Relaxed point defects in InAl2N3 (P63mc)

Each is one defect in a periodic cell, named by the atoms that it adds and removes. Nearby atoms may have rearranged, and its site needn't be the most stable one. Unless it was free, the lattice is the bulk crystal's, which may come from another functional.

One N vacancy (Al36In18N53, charge +3), loosely relaxed in r2SCAN:
107
Lattice="9.7141 0 0 4.8571 8.4127 0 0 0 15.9282" pbc="T T T"
In 3.264 1.885 0.012
In 6.467 1.887 0.012
In 8.079 4.685 0.014
In 11.361 4.685 0.012
In 6.479 7.455 0.014
In 12.966 7.458 0.013
N 9.714 1.867 2.14
N 4.856 4.67 2.143
N 9.714 7.475 2.147
N 3.236 1.864 2.161
N 6.478 1.864 2.162
N 8.097 4.671 2.163
N 11.33 4.671 2.162
N 6.477 7.476 2.163
N 12.951 7.477 2.163
Al 1.62 0.933 2.729
Al 4.859 0.928 2.724
Al 8.098 0.934 2.729
Al 3.245 3.74 2.723
Al 6.472 3.741 2.723
Al 9.716 3.737 2.73
Al 4.859 6.534 2.723
Al 8.102 6.545 2.726
Al 11.33 6.545 2.725
N 1.621 0.937 4.609
N 4.862 0.934 4.597
N 8.101 0.937 4.608
N 3.245 3.742 4.596
N 6.477 3.742 4.596
N 9.718 3.737 4.609
N 4.861 6.54 4.597
N 8.102 6.546 4.598
N 11.336 6.545 4.598
Al 3.247 1.874 5.149
Al 6.471 1.875 5.148
Al 6.477 7.468 5.149
Al 12.956 7.469 5.15
Al 9.716 1.868 5.162
Al 4.858 4.672 5.163
Al 8.089 4.677 5.15
Al 11.343 4.676 5.15
Al 9.717 7.478 5.16
N 3.252 1.879 7.018
N 6.458 1.881 7.018
N 4.854 4.669 7.03
N 8.071 4.679 7.019
N 11.352 4.677 7.02
N 6.471 7.45 7.018
N 9.714 7.476 7.027
N 12.956 7.452 7.019
N 9.712 1.866 7.056
In 1.648 0.91 7.838
In 8.061 0.912 7.838
In 9.711 3.773 7.838
In 4.856 0.93 7.911
In 3.244 3.738 7.921
In 6.466 3.739 7.921
In 4.856 6.53 7.921
In 8.098 6.541 7.913
In 11.329 6.541 7.912
N 1.612 0.939 10.125
N 4.86 0.937 10.121
N 8.107 0.94 10.123
N 3.239 3.738 10.133
N 6.48 3.739 10.133
N 9.716 3.73 10.125
N 4.86 6.545 10.132
N 8.098 6.543 10.122
N 11.338 6.542 10.122
Al 9.715 1.869 10.196
Al 3.248 1.878 10.648
Al 6.468 1.879 10.646
Al 8.081 4.675 10.648
Al 11.348 4.675 10.65
Al 6.473 7.462 10.647
Al 12.958 7.462 10.647
Al 4.858 4.672 10.673
Al 9.716 7.478 10.651
N 3.257 1.866 12.545
N 6.456 1.867 12.543
N 8.084 4.689 12.546
N 11.342 4.688 12.547
N 6.487 7.456 12.545
N 12.943 7.456 12.545
N 4.856 4.669 12.564
N 9.713 7.474 12.553
Al 4.859 0.934 13.12
Al 3.253 3.743 13.144
Al 6.465 3.745 13.144
Al 4.859 6.525 13.144
Al 8.095 6.541 13.119
Al 11.337 6.541 13.121
Al 2.016 0.701 13.266
Al 7.701 0.704 13.266
Al 9.713 4.196 13.265
N 1.626 0.933 14.993
N 4.867 0.938 14.973
N 8.105 0.938 14.991
N 3.234 3.734 14.991
N 6.492 3.737 14.991
N 9.719 3.742 14.993
N 8.104 6.546 14.972
N 11.342 6.547 14.974
N 4.865 6.555 14.99
In 9.723 1.872 15.914
In 4.863 4.675 15.899
In 9.723 7.482 15.91

One N vacancy (Al36In18N53, charge +1), loosely relaxed in r2SCAN:
107
Lattice="9.7141 0 0 4.8571 8.4127 0 0 0 15.9282" pbc="T T T"
N 3.246 1.868 2.15
N 6.463 1.868 2.151
N 4.855 4.671 2.163
N 8.087 4.68 2.152
N 11.336 4.68 2.152
N 6.478 7.465 2.151
N 9.711 7.475 2.178
N 12.945 7.465 2.151
N 9.711 1.867 2.281
Al 1.68 0.897 2.672
Al 4.856 0.936 2.721
Al 8.033 0.898 2.673
Al 3.24 3.739 2.711
Al 6.473 3.74 2.712
Al 9.713 3.81 2.674
Al 4.857 6.54 2.711
Al 8.093 6.542 2.723
Al 11.334 6.542 2.723
N 1.63 0.931 4.579
N 4.859 0.945 4.614
N 8.086 0.93 4.579
Al 9.714 1.869 4.581
N 3.236 3.739 4.599
N 6.482 3.739 4.6
N 9.716 3.75 4.582
N 4.859 6.549 4.6
N 8.09 6.541 4.614
N 11.342 6.541 4.615
Al 3.24 1.879 5.177
Al 6.474 1.879 5.178
Al 4.857 4.674 5.158
Al 8.087 4.672 5.181
Al 11.342 4.671 5.179
Al 6.47 7.472 5.18
Al 9.714 7.478 5.177
Al 12.959 7.472 5.178
N 3.184 1.857 7.047
N 6.528 1.856 7.048
N 8.131 4.633 7.044
N 11.296 4.632 7.048
N 4.855 4.672 7.022
N 6.46 7.529 7.043
N 9.712 7.477 7.033
N 12.965 7.529 7.048
In 4.854 0.936 7.937
In 1.482 1.012 7.915
In 8.228 1.011 7.92
In 9.713 3.58 7.916
In 8.092 6.54 7.937
In 11.331 6.54 7.937
In 3.242 3.74 7.957
In 6.471 3.743 7.953
In 4.859 6.537 7.951
N 1.617 0.934 10.121
N 4.857 0.936 10.117
N 8.097 0.934 10.125
N 3.239 3.739 10.127
N 6.475 3.739 10.126
N 9.713 3.736 10.123
N 4.857 6.542 10.125
N 8.094 6.542 10.118
N 11.335 6.542 10.118
Al 3.232 1.862 10.677
Al 6.478 1.863 10.678
Al 9.713 1.867 10.699
Al 4.856 4.672 10.685
Al 8.099 4.67 10.678
Al 11.325 4.67 10.679
Al 6.477 7.481 10.677
Al 9.712 7.476 10.672
Al 12.949 7.481 10.679
N 3.231 1.862 12.564
N 6.475 1.862 12.565
N 9.71 1.865 12.581
N 4.853 4.669 12.563
N 8.095 4.667 12.566
N 11.325 4.668 12.566
N 6.473 7.477 12.565
N 9.71 7.473 12.552
N 12.948 7.477 12.566
Al 1.614 0.934 13.136
Al 4.855 0.927 13.117
Al 8.097 0.934 13.136
Al 3.237 3.736 13.119
Al 6.474 3.737 13.12
Al 9.712 3.733 13.137
Al 4.856 6.54 13.119
Al 8.098 6.543 13.116
Al 11.327 6.543 13.117
N 1.613 0.939 15.015
N 4.859 0.924 14.985
N 8.104 0.939 15.015
N 3.244 3.741 14.987
N 6.475 3.741 14.988
N 9.716 3.73 15.016
N 4.86 6.539 14.987
N 8.106 6.549 14.985
N 11.327 6.548 14.985
In 3.25 1.872 15.875
In 6.467 1.873 15.876
In 9.716 1.868 15.92
In 4.86 4.674 15.89
In 8.088 4.682 15.876
In 11.344 4.681 15.876
In 6.481 7.467 15.876
In 9.717 7.479 15.903
In 12.953 7.468 15.876

One N vacancy (Al36In18N53, charge -1), loosely relaxed in r2SCAN:
107
Lattice="9.7141 0 0 4.8571 8.4127 0 0 0 15.9282" pbc="T T T"
In 9.702 1.954 0.045
N 3.217 1.859 2.177
N 6.493 1.861 2.18
N 4.856 4.669 2.171
N 8.095 4.675 2.178
N 11.335 4.672 2.168
N 6.473 7.483 2.174
N 9.712 7.476 2.164
N 12.956 7.479 2.167
Al 4.858 0.931 2.723
Al 3.233 3.732 2.721
Al 6.484 3.735 2.723
Al 9.715 3.736 2.722
Al 4.859 6.55 2.724
Al 8.094 6.545 2.717
Al 11.332 6.545 2.717
Al 1.602 0.923 2.797
Al 8.115 0.923 2.787
N 4.859 0.935 4.605
N 3.241 3.735 4.606
N 6.477 3.735 4.608
N 9.716 3.77 4.611
N 4.859 6.547 4.61
N 8.097 6.541 4.601
N 11.334 6.541 4.601
N 1.676 0.903 4.671
N 8.046 0.905 4.662
Al 9.715 1.854 5.051
Al 3.255 1.865 5.187
Al 6.46 1.865 5.185
Al 4.856 4.673 5.156
Al 8.093 4.676 5.163
Al 11.334 4.676 5.163
Al 6.486 7.46 5.189
Al 9.713 7.477 5.161
Al 12.941 7.461 5.187
N 3.247 1.87 7.044
N 6.459 1.868 7.043
N 9.711 1.863 6.955
N 4.852 4.672 7.014
N 8.085 4.672 7.025
N 11.334 4.673 7.023
N 6.473 7.458 7.047
N 9.711 7.477 7.023
N 12.947 7.46 7.044
In 1.604 0.936 7.895
In 8.103 0.937 7.895
In 3.238 3.741 7.931
In 6.465 3.74 7.93
In 9.71 3.718 7.891
In 4.852 6.53 7.941
In 8.101 6.537 7.937
In 11.321 6.538 7.936
In 4.852 0.923 7.95
N 1.622 0.936 10.097
N 4.857 0.931 10.127
N 8.093 0.936 10.096
N 3.244 3.741 10.115
N 6.471 3.742 10.113
N 9.715 3.745 10.094
N 4.858 6.541 10.123
N 8.099 6.55 10.116
N 11.329 6.55 10.116
Al 9.712 1.868 10.647
Al 3.238 1.87 10.673
Al 6.471 1.871 10.67
Al 4.855 4.672 10.686
Al 8.085 4.678 10.659
Al 11.339 4.678 10.659
Al 6.475 7.477 10.672
Al 9.711 7.477 10.694
Al 12.95 7.476 10.669
N 3.237 1.87 12.549
N 6.465 1.871 12.545
N 9.709 1.872 12.509
N 8.075 4.682 12.529
N 11.345 4.683 12.528
N 6.47 7.475 12.547
N 12.948 7.472 12.543
N 4.853 4.672 12.561
N 9.709 7.476 12.575
Al 1.607 0.942 13.106
Al 4.855 0.941 13.147
Al 8.1 0.941 13.096
Al 3.236 3.741 13.126
Al 6.476 3.741 13.126
Al 9.713 3.752 13.054
Al 4.855 6.545 13.128
Al 8.086 6.541 13.146
Al 11.338 6.542 13.141
N 8.114 0.949 14.927
N 1.593 0.957 14.939
N 9.719 3.788 14.864
N 4.857 0.958 15.017
N 3.247 3.746 14.989
N 6.475 3.744 14.987
N 4.859 6.543 14.99
N 8.074 6.54 15.015
N 11.353 6.543 15.01
In 3.189 1.871 15.891
In 6.529 1.869 15.891
In 8.132 4.634 15.886
In 11.305 4.64 15.879
In 4.863 4.678 15.896
In 6.456 7.53 15.888
In 9.714 7.478 15.885
In 12.973 7.529 15.882

One N vacancy (Al36In18N53, charge +2, atomic moments summing to 0.4 μB), loosely relaxed in r2SCAN:
107
Lattice="9.7141 0 0 4.8571 8.4127 0 0 0 15.9282" pbc="T T T"
N 9.714 1.866 2.133
N 3.236 1.865 2.155
N 6.477 1.865 2.155
N 4.856 4.67 2.15
N 8.096 4.671 2.157
N 11.33 4.67 2.156
N 6.477 7.476 2.155
N 9.713 7.474 2.155
N 12.951 7.476 2.156
Al 1.619 0.933 2.718
Al 4.858 0.931 2.72
Al 8.097 0.933 2.718
Al 3.241 3.739 2.719
Al 6.475 3.739 2.719
Al 9.715 3.736 2.719
Al 4.859 6.539 2.719
Al 8.099 6.543 2.722
Al 11.332 6.543 2.721
N 1.621 0.937 4.597
N 4.861 0.936 4.597
N 8.1 0.937 4.597
N 3.242 3.74 4.596
N 6.48 3.741 4.596
N 9.718 3.737 4.598
N 4.861 6.543 4.596
N 8.099 6.544 4.598
N 11.338 6.544 4.598
Al 3.241 1.871 5.156
Al 6.476 1.871 5.156
Al 9.716 1.868 5.158
Al 4.858 4.673 5.158
Al 8.094 4.673 5.157
Al 11.337 4.673 5.157
Al 6.477 7.475 5.156
Al 9.716 7.477 5.158
Al 12.955 7.475 5.156
N 3.239 1.87 7.025
N 6.47 1.872 7.024
N 9.712 1.866 7.034
N 4.855 4.67 7.024
N 8.087 4.672 7.027
N 11.337 4.67 7.027
N 6.472 7.468 7.025
N 9.713 7.475 7.023
N 12.953 7.468 7.025
In 1.626 0.925 7.889
In 4.855 0.929 7.911
In 8.083 0.926 7.887
In 3.241 3.737 7.918
In 6.47 3.738 7.919
In 9.711 3.745 7.89
In 4.856 6.534 7.918
In 8.096 6.541 7.912
In 11.329 6.541 7.912
N 1.618 0.936 10.139
N 4.86 0.936 10.116
N 8.101 0.936 10.135
N 3.241 3.739 10.126
N 6.48 3.74 10.126
N 9.717 3.734 10.141
N 4.861 6.544 10.125
N 8.099 6.543 10.117
N 11.337 6.542 10.117
Al 9.715 1.867 10.468
Al 3.251 1.877 10.654
Al 6.466 1.878 10.652
Al 4.858 4.672 10.669
Al 8.082 4.678 10.656
Al 11.349 4.677 10.656
Al 6.476 7.46 10.655
Al 9.717 7.477 10.658
Al 12.956 7.461 10.653
N 3.261 1.869 12.546
N 6.456 1.871 12.545
N 8.082 4.692 12.549
N 11.348 4.69 12.549
N 6.488 7.453 12.547
N 12.946 7.454 12.546
N 4.858 4.67 12.558
N 9.715 7.475 12.553
Al 4.861 0.925 13.13
Al 3.253 3.744 13.137
Al 6.467 3.746 13.137
Al 4.861 6.528 13.136
Al 8.103 6.545 13.128
Al 11.33 6.547 13.13
Al 1.884 0.779 13.191
Al 7.842 0.785 13.19
Al 9.715 4.044 13.192
N 1.626 0.933 14.973
N 4.865 0.935 14.984
N 8.102 0.936 14.973
N 3.239 3.737 14.989
N 6.488 3.739 14.988
N 9.719 3.741 14.974
N 4.865 6.55 14.987
N 8.104 6.547 14.983
N 11.34 6.547 14.984
In 3.254 1.878 15.92
In 6.473 1.88 15.92
In 9.722 1.87 15.894
In 4.864 4.675 15.901
In 8.089 4.681 15.922
In 11.351 4.68 15.92
In 6.48 7.466 15.921
In 9.722 7.481 15.913
In 12.964 7.467 15.92

One Al vacancy (Al35In18N54, charge -3), loosely relaxed in r2SCAN:
107
Lattice="9.7141 0 0 4.8571 8.4127 0 0 0 15.9282" pbc="T T T"
N 9.712 1.868 2.107
N 9.712 7.476 2.142
N 3.24 1.871 2.154
N 6.469 1.871 2.154
N 4.855 4.673 2.15
N 8.089 4.674 2.154
N 11.335 4.674 2.155
N 6.474 7.472 2.153
N 12.95 7.472 2.153
Al 1.61 0.94 2.694
Al 4.857 0.933 2.711
Al 8.103 0.94 2.693
Al 3.239 3.74 2.711
Al 6.475 3.74 2.712
Al 9.714 3.728 2.695
Al 4.857 6.543 2.711
Al 8.096 6.544 2.713
Al 11.331 6.544 2.712
N 1.617 0.939 4.575
N 4.859 0.931 4.588
N 8.1 0.939 4.574
N 3.242 3.743 4.587
N 6.476 3.742 4.588
N 9.716 3.737 4.576
N 4.859 6.543 4.587
N 8.102 6.548 4.589
N 11.329 6.549 4.589
Al 3.235 1.867 5.176
Al 6.478 1.866 5.176
Al 9.713 1.87 5.183
Al 4.857 4.674 5.181
Al 8.098 4.674 5.177
Al 11.329 4.674 5.177
Al 6.477 7.482 5.176
Al 9.713 7.479 5.197
Al 12.95 7.482 5.176
N 3.231 1.858 7.017
N 6.472 1.857 7.017
N 9.709 1.866 7.022
N 4.853 4.67 7.033
N 8.097 4.672 7.018
N 11.322 4.672 7.018
N 6.476 7.481 7.018
N 9.708 7.475 7.05
N 12.94 7.48 7.017
In 3.221 3.726 7.944
In 6.484 3.725 7.944
In 4.851 6.556 7.943
In 1.597 0.941 8.014
In 4.851 0.94 7.979
In 8.104 0.94 8.012
In 9.709 3.717 8.014
In 8.082 6.535 7.979
In 11.333 6.534 7.978
N 9.716 4.035 10.05
N 1.872 0.79 10.05
N 7.859 0.798 10.055
N 4.86 0.951 10.144
N 3.25 3.746 10.123
N 6.47 3.745 10.123
N 4.859 6.536 10.122
N 8.085 6.538 10.145
N 11.348 6.539 10.145
Al 3.227 1.846 10.662
Al 6.492 1.845 10.662
Al 4.859 4.675 10.669
Al 8.123 4.675 10.663
Al 11.308 4.676 10.664
Al 6.491 7.502 10.662
Al 9.713 7.478 10.667
Al 12.939 7.503 10.663
N 3.246 1.876 12.563
N 6.467 1.875 12.563
N 4.857 4.672 12.564
N 8.084 4.674 12.565
N 11.343 4.675 12.565
N 6.472 7.465 12.564
N 9.713 7.476 12.566
N 12.954 7.465 12.564
N 9.714 1.867 12.798
Al 4.858 0.945 13.098
Al 1.577 0.959 13.06
Al 8.14 0.959 13.059
Al 3.231 3.734 13.1
Al 6.486 3.733 13.1
Al 9.716 3.687 13.062
Al 8.087 6.537 13.098
Al 11.343 6.538 13.098
Al 4.858 6.554 13.1
N 1.666 0.914 14.987
N 4.861 0.939 14.981
N 8.059 0.914 14.986
N 3.246 3.743 14.985
N 6.477 3.743 14.985
N 9.719 3.79 14.988
N 4.86 6.543 14.985
N 8.095 6.543 14.98
N 11.34 6.545 14.981
In 9.719 1.871 15.751
In 3.246 1.873 15.878
In 6.477 1.872 15.877
In 4.861 4.677 15.877
In 8.097 4.678 15.878
In 11.342 4.679 15.878
In 6.479 7.478 15.877
In 9.717 7.48 15.861
In 12.955 7.478 15.877

One Al vacancy (Al35In18N54, charge -2, atomic moments summing to 0.7 μB), loosely relaxed in r2SCAN:
107
Lattice="9.7141 0 0 4.8571 8.4127 0 0 0 15.9282" pbc="T T T"
N 3.235 1.867 2.141
N 6.473 1.867 2.14
N 9.712 1.868 2.13
N 4.854 4.672 2.15
N 8.094 4.673 2.142
N 11.33 4.672 2.143
N 6.474 7.476 2.141
N 9.712 7.476 2.144
N 12.949 7.476 2.141
Al 1.615 0.936 2.706
Al 4.857 0.934 2.71
Al 8.098 0.937 2.705
Al 3.236 3.738 2.71
Al 6.477 3.738 2.709
Al 9.714 3.735 2.708
Al 4.856 6.545 2.709
Al 8.095 6.543 2.712
Al 11.332 6.544 2.712
N 1.616 0.94 4.584
N 4.859 0.936 4.589
N 8.102 0.94 4.583
N 3.239 3.741 4.587
N 6.479 3.741 4.586
N 9.716 3.736 4.586
N 4.859 6.547 4.586
N 8.098 6.546 4.59
N 11.334 6.547 4.59
Al 3.233 1.867 5.182
Al 6.48 1.867 5.182
Al 9.713 1.869 5.2
Al 4.857 4.674 5.172
Al 8.099 4.672 5.183
Al 11.329 4.672 5.183
Al 6.476 7.483 5.182
Al 9.714 7.479 5.188
Al 12.952 7.484 5.182
N 3.224 1.855 7.028
N 6.481 1.854 7.027
N 9.709 1.866 7.045
N 4.853 4.671 7.027
N 8.103 4.667 7.029
N 11.316 4.668 7.029
N 6.475 7.488 7.028
N 9.709 7.476 7.041
N 12.942 7.489 7.028
In 3.224 3.728 7.938
In 6.482 3.727 7.938
In 4.851 6.554 7.938
In 1.595 0.941 8.031
In 4.853 0.938 7.967
In 8.107 0.941 8.034
In 9.708 3.715 8.031
In 8.085 6.536 7.966
In 11.333 6.537 7.967
N 1.849 0.801 10.093
N 7.887 0.814 10.098
N 4.86 0.95 10.137
N 3.249 3.746 10.123
N 6.469 3.745 10.122
N 9.714 4.01 10.093
N 4.858 6.535 10.122
N 8.088 6.54 10.135
N 11.347 6.54 10.137
Al 3.237 1.854 10.658
Al 6.483 1.852 10.655
Al 4.858 4.674 10.663
Al 8.107 4.68 10.658
Al 11.32 4.682 10.659
Al 6.488 7.487 10.657
Al 9.715 7.479 10.658
Al 12.94 7.493 10.656
N 3.253 1.882 12.558
N 6.459 1.883 12.556
N 4.856 4.672 12.557
N 8.073 4.679 12.559
N 11.353 4.679 12.559
N 6.471 7.455 12.558
N 9.712 7.476 12.558
N 12.955 7.455 12.557
N 9.716 1.87 12.779
Al 1.642 0.922 13.045
Al 8.076 0.924 13.041
Al 9.715 3.764 13.045
Al 4.859 0.94 13.099
Al 3.241 3.74 13.105
Al 6.474 3.74 13.104
Al 4.857 6.541 13.103
Al 8.091 6.54 13.099
Al 11.339 6.541 13.099
N 8.092 0.932 14.948
N 1.63 0.93 14.951
N 4.861 0.937 14.979
N 3.245 3.743 14.983
N 6.476 3.744 14.982
N 9.717 3.75 14.951
N 4.861 6.541 14.981
N 8.099 6.545 14.979
N 11.337 6.546 14.979
In 9.717 1.87 15.84
In 3.239 1.87 15.868
In 6.484 1.871 15.867
In 4.862 4.677 15.885
In 8.1 4.674 15.87
In 11.335 4.674 15.869
In 6.477 7.481 15.869
In 9.718 7.481 15.874
In 12.958 7.484 15.868

One In vacancy (Al36In17N54, charge -3), loosely relaxed in r2SCAN:
107
Lattice="9.7141 0 0 4.8571 8.4127 0 0 0 15.9282" pbc="T T T"
N 3.239 1.874 2.172
N 6.471 1.873 2.172
N 4.857 4.674 2.186
N 8.09 4.672 2.172
N 11.336 4.673 2.174
N 6.471 7.475 2.172
N 9.712 7.477 2.163
N 12.952 7.473 2.173
N 9.711 1.869 2.542
Al 1.602 0.947 2.715
Al 4.856 0.943 2.689
Al 8.11 0.946 2.716
Al 3.23 3.736 2.703
Al 6.487 3.735 2.703
Al 9.714 3.721 2.717
Al 8.087 6.54 2.687
Al 11.34 6.54 2.69
Al 4.858 6.557 2.703
N 1.681 0.905 4.625
N 4.858 0.935 4.593
N 8.036 0.903 4.626
N 3.24 3.742 4.602
N 6.48 3.741 4.602
N 9.718 3.811 4.627
N 4.859 6.548 4.602
N 8.097 6.546 4.591
N 11.333 6.547 4.593
Al 9.713 1.87 4.952
Al 3.247 1.862 5.147
Al 6.466 1.861 5.147
Al 4.858 4.675 5.141
Al 8.1 4.687 5.147
Al 11.33 4.687 5.149
Al 6.489 7.477 5.146
Al 9.713 7.478 5.135
Al 12.939 7.476 5.148
N 9.709 1.867 6.91
N 3.249 1.872 7.022
N 6.456 1.872 7.022
N 4.854 4.672 7.014
N 8.081 4.684 7.022
N 11.341 4.683 7.024
N 6.478 7.461 7.021
N 9.71 7.477 7.013
N 12.943 7.461 7.024
In 1.597 0.944 7.865
In 4.853 0.928 7.935
In 8.108 0.944 7.866
In 3.239 3.738 7.922
In 6.471 3.738 7.921
In 9.71 3.716 7.866
In 4.854 6.539 7.921
In 8.098 6.544 7.936
In 11.323 6.544 7.936
N 1.624 0.935 10.068
N 4.858 0.931 10.115
N 8.094 0.935 10.068
N 3.242 3.743 10.104
N 6.477 3.743 10.104
N 9.717 3.744 10.069
N 4.859 6.544 10.103
N 8.103 6.549 10.116
N 11.33 6.548 10.116
Al 9.714 1.87 10.646
Al 3.232 1.867 10.678
Al 6.481 1.867 10.676
Al 4.858 4.675 10.682
Al 8.101 4.67 10.679
Al 11.328 4.67 10.681
Al 6.476 7.486 10.68
Al 9.714 7.479 10.707
Al 12.952 7.485 10.679
N 3.238 1.875 12.545
N 6.468 1.875 12.542
N 9.71 1.865 12.49
N 4.856 4.673 12.547
N 8.088 4.671 12.547
N 11.339 4.67 12.548
N 6.471 7.471 12.548
N 12.953 7.467 12.545
N 9.712 7.476 12.583
Al 6.477 3.739 13.15
Al 4.856 0.95 13.174
Al 1.585 0.958 13.186
Al 8.123 0.951 13.181
Al 3.24 3.74 13.151
Al 9.717 3.696 13.187
Al 4.858 6.543 13.151
Al 8.083 6.535 13.176
Al 11.345 6.535 13.175
N 1.525 1.01 14.986
N 4.856 0.974 15.03
N 8.168 0.98 14.976
N 9.731 3.615 14.987
N 3.269 3.757 14.995
N 6.465 3.753 14.994
N 4.864 6.529 14.995
N 8.065 6.526 15.035
N 11.367 6.524 15.032
In 3.13 1.863 15.872
In 6.586 1.861 15.873
In 8.176 4.579 15.867
In 11.274 4.584 15.872
In 4.869 4.683 15.917
In 9.716 7.482 15.868
In 6.435 7.598 15.868
In 13.001 7.583 15.873

One In vacancy (Al36In17N54, charge -2, atomic moments summing to 0.7 μB), loosely relaxed in r2SCAN:
107
Lattice="9.7141 0 0 4.8571 8.4127 0 0 0 15.9282" pbc="T T T"
N 3.237 1.871 2.157
N 6.477 1.871 2.162
N 4.855 4.673 2.175
N 8.09 4.674 2.165
N 11.334 4.673 2.158
N 6.473 7.475 2.164
N 9.713 7.477 2.159
N 12.953 7.479 2.163
N 9.71 1.868 2.502
Al 1.597 0.948 2.718
Al 4.855 0.942 2.692
Al 8.118 0.948 2.731
Al 3.229 3.735 2.702
Al 6.486 3.74 2.707
Al 9.714 3.717 2.718
Al 8.088 6.54 2.695
Al 11.338 6.538 2.693
Al 4.861 6.553 2.707
N 1.677 0.907 4.622
N 4.859 0.937 4.589
N 8.04 0.905 4.629
N 3.239 3.741 4.596
N 6.479 3.739 4.599
N 9.717 3.806 4.622
N 4.858 6.548 4.599
N 8.098 6.547 4.591
N 11.335 6.547 4.589
Al 9.714 1.871 4.978
Al 4.856 4.674 5.146
Al 9.714 7.479 5.14
Al 3.246 1.863 5.152
Al 6.466 1.862 5.157
Al 8.099 4.686 5.152
Al 11.33 4.686 5.153
Al 6.487 7.478 5.152
Al 12.94 7.476 5.158
N 9.709 1.867 6.925
N 3.249 1.872 7.025
N 6.456 1.872 7.029
N 4.853 4.671 7.017
N 8.08 4.683 7.024
N 11.341 4.683 7.026
N 6.477 7.461 7.024
N 9.711 7.478 7.016
N 12.944 7.461 7.03
In 1.6 0.941 7.869
In 4.852 0.927 7.938
In 8.105 0.942 7.872
In 3.238 3.738 7.926
In 6.47 3.739 7.924
In 9.71 3.72 7.868
In 4.855 6.537 7.923
In 8.097 6.544 7.934
In 11.322 6.544 7.937
N 1.626 0.936 10.076
N 4.86 0.933 10.124
N 8.096 0.936 10.08
N 3.241 3.742 10.114
N 6.477 3.743 10.113
N 9.718 3.747 10.076
N 4.859 6.543 10.112
N 8.104 6.55 10.12
N 11.331 6.549 10.123
Al 9.719 1.874 10.634
Al 3.234 1.867 10.679
Al 6.481 1.868 10.672
Al 4.856 4.674 10.682
Al 8.101 4.673 10.675
Al 11.328 4.672 10.68
Al 6.478 7.484 10.674
Al 9.715 7.479 10.704
Al 12.953 7.483 10.672
N 9.72 1.873 12.486
N 8.09 4.673 12.55
N 6.472 7.473 12.549
N 3.237 1.868 12.556
N 6.478 1.87 12.553
N 4.853 4.67 12.555
N 11.333 4.674 12.556
N 9.715 7.479 12.586
N 12.954 7.477 12.552
Al 8.141 0.96 13.102
Al 3.235 3.738 13.146
Al 6.478 3.744 13.141
Al 4.862 6.541 13.141
Al 1.586 0.949 13.16
Al 4.858 0.947 13.162
Al 9.712 3.705 13.169
Al 8.087 6.539 13.163
Al 11.344 6.539 13.163
N 8.172 0.976 14.948
N 1.498 0.986 14.979
N 4.876 0.977 15.035
N 9.702 3.601 14.984
N 3.249 3.748 14.997
N 6.468 3.759 14.992
N 4.867 6.526 14.991
N 8.079 6.538 15.026
N 11.377 6.545 15.033
In 3.117 1.86 15.877
In 6.575 1.896 15.898
In 8.166 4.603 15.877
In 11.259 4.581 15.874
In 4.856 4.673 15.915
In 9.718 7.482 15.887
In 13.02 7.547 15.899
In 6.446 7.568 15.881

One interstitial N atom (Al36In18N55, charge +1, atomic moments summing to 1.4 μB), loosely relaxed in r2SCAN:
109
Lattice="9.7141 0 0 4.8571 8.4127 0 0 0 15.9282" pbc="T T T"
N 9.723 2.488 1.638
N 9.705 1.318 2.209
N 3.219 1.841 2.173
N 6.483 1.841 2.174
N 4.854 4.629 2.162
N 8.055 4.726 2.166
N 11.365 4.73 2.164
N 6.49 7.396 2.169
N 12.932 7.397 2.171
N 9.709 7.471 2.176
Al 4.852 0.925 2.734
Al 3.23 3.728 2.734
Al 6.478 3.727 2.736
Al 9.713 4.031 2.741
Al 4.854 6.49 2.736
Al 8.09 6.543 2.74
Al 11.332 6.544 2.741
Al 1.767 0.758 2.789
Al 7.937 0.758 2.794
N 1.63 0.906 4.629
N 4.855 0.928 4.612
N 8.079 0.907 4.634
N 3.234 3.723 4.612
N 6.477 3.723 4.613
N 9.713 3.725 4.573
N 4.855 6.523 4.615
N 8.097 6.531 4.62
N 11.328 6.532 4.622
Al 9.71 1.849 5.169
Al 3.242 1.861 5.199
Al 6.462 1.861 5.201
Al 4.854 4.653 5.181
Al 8.081 4.658 5.191
Al 11.34 4.66 5.192
Al 6.468 7.442 5.208
Al 12.951 7.441 5.21
Al 9.71 7.469 5.19
N 9.707 1.862 7.026
N 4.85 4.658 7.034
N 8.092 4.657 7.043
N 11.32 4.658 7.044
N 9.706 7.472 7.041
N 3.229 1.855 7.05
N 6.469 1.855 7.052
N 6.464 7.462 7.056
N 12.949 7.462 7.058
In 1.605 0.923 7.947
In 8.093 0.926 7.946
In 3.234 3.727 7.94
In 6.467 3.727 7.942
In 8.093 6.53 7.938
In 11.318 6.533 7.941
In 4.849 0.922 7.951
In 9.705 3.722 7.954
In 4.851 6.519 7.954
N 1.62 0.944 10.139
N 4.861 0.939 10.126
N 8.103 0.944 10.139
N 3.246 3.747 10.118
N 6.475 3.746 10.12
N 9.718 3.749 10.145
N 4.861 6.544 10.128
N 8.101 6.554 10.116
N 11.336 6.555 10.116
Al 3.249 1.88 10.671
Al 6.47 1.878 10.672
Al 9.716 1.877 10.694
Al 4.859 4.676 10.686
Al 8.081 4.691 10.663
Al 11.351 4.691 10.664
Al 6.478 7.474 10.669
Al 9.717 7.483 10.683
Al 12.955 7.476 10.672
N 3.251 1.88 12.549
N 8.071 4.698 12.535
N 11.358 4.699 12.536
N 6.476 7.472 12.546
N 12.955 7.475 12.549
N 6.466 1.879 12.551
N 9.715 1.887 12.596
N 4.858 4.676 12.571
N 9.714 7.484 12.569
Al 9.716 3.833 13.032
Al 1.669 0.913 13.068
Al 4.86 0.944 13.133
Al 8.054 0.916 13.076
Al 3.24 3.747 13.122
Al 6.479 3.746 13.122
Al 4.859 6.548 13.122
Al 8.093 6.554 13.129
Al 11.342 6.555 13.13
N 1.683 0.905 14.94
N 8.057 0.915 14.949
N 9.717 3.93 14.882
N 4.866 0.952 15.003
N 3.229 3.738 14.995
N 6.492 3.739 14.995
N 4.862 6.547 14.995
N 8.086 6.573 14.996
N 11.358 6.577 14.997
In 9.732 1.968 15.356
In 3.243 1.876 15.906
In 6.487 1.875 15.906
In 4.86 4.671 15.887
In 8.086 4.706 15.9
In 11.351 4.71 15.898
In 6.466 7.487 15.909
In 9.721 7.486 15.888
In 12.975 7.492 15.911
